Relaxed crystal structures

Mn2FeGeO6 (Pna21), relaxed in r2SCAN+U:
{"group": "Pna2_1", "cell": {"a": 5.094, "b": 8.821, "c": 9.658}, "sites": [["Mn", "4a", 0.1861, 0.1655, 0.5807], ["Mn", "4a", 0.6568, 0.0433, 0.8001], ["Ge", "4a", 0.1334, 0.1531, 0.0258], ["Fe", "4a", 0.8101, 0.1502, 0.3154], ["O", "4a", 0.9817, 0.3121, 0.4548], ["O", "4a", 0.528, 0.4973, 0.4544], ["O", "4a", 0.685, 0.9838, 0.1964], ["O", "4a", 0.1645, 0.1568, 0.2038], ["O", "4a", 0.8652, 0.1844, 0.6764], ["O", "4a", 0.4538, 0.1867, 0.9593]]}

Mn2FeMoO6 (P1), relaxed in r2SCAN+U:
{"group": "P1", "cell": {"a": 5.168, "b": 5.209, "c": 5.568, "alpha": 62.64, "beta": 90.09, "gamma": 61.05}, "sites": [["Mn", "1a", 0, 0, 0], ["Mn", "1a", 0.29, 0.4356, 0.8418], ["Fe", "1a", 0.7829, 0.4438, 0.3535], ["Mo", "1a", 0.4957, 0.0159, 0.469], ["O", "1a", 0.0936, 0.5058, 0.1883], ["O", "1a", 0.2247, 0.9293, 0.6527], ["O", "1a", 0.414, 0.9062, 0.1783], ["O", "1a", 0.6135, 0.2001, 0.6608], ["O", "1a", 0.6838, 0.2298, 0.1823], ["O", "1a", 0.8716, 0.5527, 0.6542]]}

Mn2FeMoO6 (Pna21), relaxed in r2SCAN+U:
{"group": "Pna2_1", "cell": {"a": 5.233, "b": 8.934, "c": 9.99}, "sites": [["Mn", "4a", 0.2092, 0.1372, 0.572], ["Mn", "4a", 0.2075, 0.153, -0.0001], ["Mo", "4a", 0.7079, 0.0305, 0.7905], ["Fe", "4a", 0.7952, 0.1631, 0.3065], ["O", "4a", 0.9616, 0.3347, 0.4115], ["O", "4a", 0.5087, 0.4846, 0.4202], ["O", "4a", 0.6287, 0.0036, 0.2071], ["O", "4a", 0.139, 0.1592, 0.2015], ["O", "4a", 0.8399, 0.1577, 0.6703], ["O", "4a", 0.5608, 0.1549, 0.9258]]}

Ni2FeSbO6 (Pna21), relaxed in r2SCAN+U:
{"group": "Pna2_1", "cell": {"a": 5.268, "b": 8.873, "c": 9.392}, "sites": [["Ni", "4a", 0.1766, 0.1609, 0.572], ["Ni", "4a", 0.8196, 0.1647, 0.2963], ["Fe", "4a", 0.1765, 0.1486, -0.0203], ["Sb", "4a", 0.6658, 0.0154, 0.7877], ["O", "4a", 0.9688, 0.3412, 0.4092], ["O", "4a", 0.5302, 0.4888, 0.42], ["O", "4a", 0.6577, -0.0045, 0.1931], ["O", "4a", 0.1629, 0.1569, 0.1803], ["O", "4a", 0.8335, 0.1639, 0.672], ["O", "4a", 0.5212, 0.1679, 0.929]]}
